Relaxed structures: TiSi2

In TiSi2, every Si atom was replaced by Al or Ge. Each began in the structure of TiSi2, and the atoms and the lattice relaxed within its symmetry.

TiSi2 (P6222), relaxed in rSCAN (GPAW):
{"group": "P6_222", "cell": {"a": 4.715, "c": 6.563}, "sites": [["Si", "6i", 0.1615, 0.3231, 0], ["Ti", "3c", 0, 0.5, "2/3"]]}

TiAl2 (P6222), unstable to distortion according to a learned potential, relaxed in r2SCAN (our DFT code):
{"group": "P6_222", "cell": {"a": 4.976, "c": 6.985}, "sites": [["Al", "6i", 0.1794, 0.3588, 0], ["Ti", "3c", 0, 0.5, "2/3"]]}

TiAl2 (P6222), unstable to distortion according to a learned potential, relaxed in PBEsol (our DFT code):
{"group": "P6_222", "cell": {"a": 4.959, "c": 6.97}, "sites": [["Al", "6i", 0.1794, 0.3588, 0], ["Ti", "3c", 0, 0.5, "2/3"]]}

TiAl2 (P6222), unstable to distortion according to a learned potential, relaxed in LDA (VASP):
{"group": "P6_222", "cell": {"a": 4.922, "c": 6.916}, "sites": [["Al", "6i", 0.1804, 0.3608, 0], ["Ti", "3c", 0, 0.5, "2/3"]]}

TiAl2 (P6222), unstable to distortion according to a learned potential, relaxed in rSCAN (GPAW):
{"group": "P6_222", "cell": {"a": 4.986, "c": 6.972}, "sites": [["Al", "6i", 0.1791, 0.3581, 0], ["Ti", "3c", 0, 0.5, "2/3"]]}

TiAl2 (P6222), unstable to distortion according to a learned potential, relaxed in TM (VASP):
{"group": "P6_222", "cell": {"a": 4.945, "c": 6.98}, "sites": [["Al", "6i", 0.1771, 0.3543, 0], ["Ti", "3c", 0, 0.5, "2/3"]]}

TiAl2 (P6222), unstable to distortion according to a learned potential, relaxed in HSE06 (our DFT code):
{"group": "P6_222", "cell": {"a": 5.009, "c": 6.93}, "sites": [["Al", "6i", 0.1843, 0.3686, 0], ["Ti", "3c", 0, 0.5, "2/3"]]}

TiAl2 (P6222), unstable to distortion according to a learned potential, relaxed in HISS (our DFT code):
{"group": "P6_222", "cell": {"a": 4.988, "c": 6.92}, "sites": [["Al", "6i", 0.1843, 0.3686, 0], ["Ti", "3c", 0, 0.5, "2/3"]]}

TiGe2 (P6222), relaxed in LDA (VASP):
{"group": "P6_222", "cell": {"a": 4.841, "c": 6.7}, "sites": [["Ge", "6i", 0.1667, 0.3333, 0], ["Ti", "3c", 0, 0.5, "2/3"]]}

TiGe2 (P6222), relaxed in rSCAN (GPAW):
{"group": "P6_222", "cell": {"a": 4.911, "c": 6.77}, "sites": [["Ge", "6i", 0.166, 0.3319, 0], ["Ti", "3c", 0, 0.5, "2/3"]]}

TiAl2 (P6222), held on the lattice of TiSi2, relaxed in r2SCAN (our DFT code):
{"group": "P6_222", "cell": {"a": 4.707, "c": 6.557}, "sites": [["Al", "6i", 0.1746, 0.3492, 0], ["Ti", "3c", 0, 0.5, "2/3"]]}

TiAl2 (P6222), held on the lattice of TiSi2, relaxed in PBEsol (our DFT code):
{"group": "P6_222", "cell": {"a": 4.686, "c": 6.54}, "sites": [["Al", "6i", 0.1749, 0.3498, 0], ["Ti", "3c", 0, 0.5, "2/3"]]}

TiAl2 (P6222), held on the lattice of TiSi2, relaxed in LDA (VASP):
{"group": "P6_222", "cell": {"a": 4.661, "c": 6.505}, "sites": [["Al", "6i", 0.1755, 0.351, 0], ["Ti", "3c", 0, 0.5, "2/3"]]}

TiAl2 (P6222), held on the lattice of TiSi2, relaxed in rSCAN (GPAW):
{"group": "P6_222", "cell": {"a": 4.715, "c": 6.562}, "sites": [["Al", "6i", 0.1744, 0.3488, 0], ["Ti", "3c", 0, 0.5, "2/3"]]}

TiAl2 (P6222), held on the lattice of TiSi2, relaxed in TM (VASP):
{"group": "P6_222", "cell": {"a": 4.681, "c": 6.544}, "sites": [["Al", "6i", 0.1735, 0.347, 0], ["Ti", "3c", 0, 0.5, "2/3"]]}

TiAl2 (P6222), held on the lattice of TiSi2, relaxed in HSE06 (our DFT code):
{"group": "P6_222", "cell": {"a": 4.7, "c": 6.534}, "sites": [["Al", "6i", 0.1773, 0.3547, 0], ["Ti", "3c", 0, 0.5, "2/3"]]}

TiAl2 (P6222), held on the lattice of TiSi2, relaxed in HISS (our DFT code):
{"group": "P6_222", "cell": {"a": 4.677, "c": 6.499}, "sites": [["Al", "6i", 0.1785, 0.3569, 0], ["Ti", "3c", 0, 0.5, "2/3"]]}
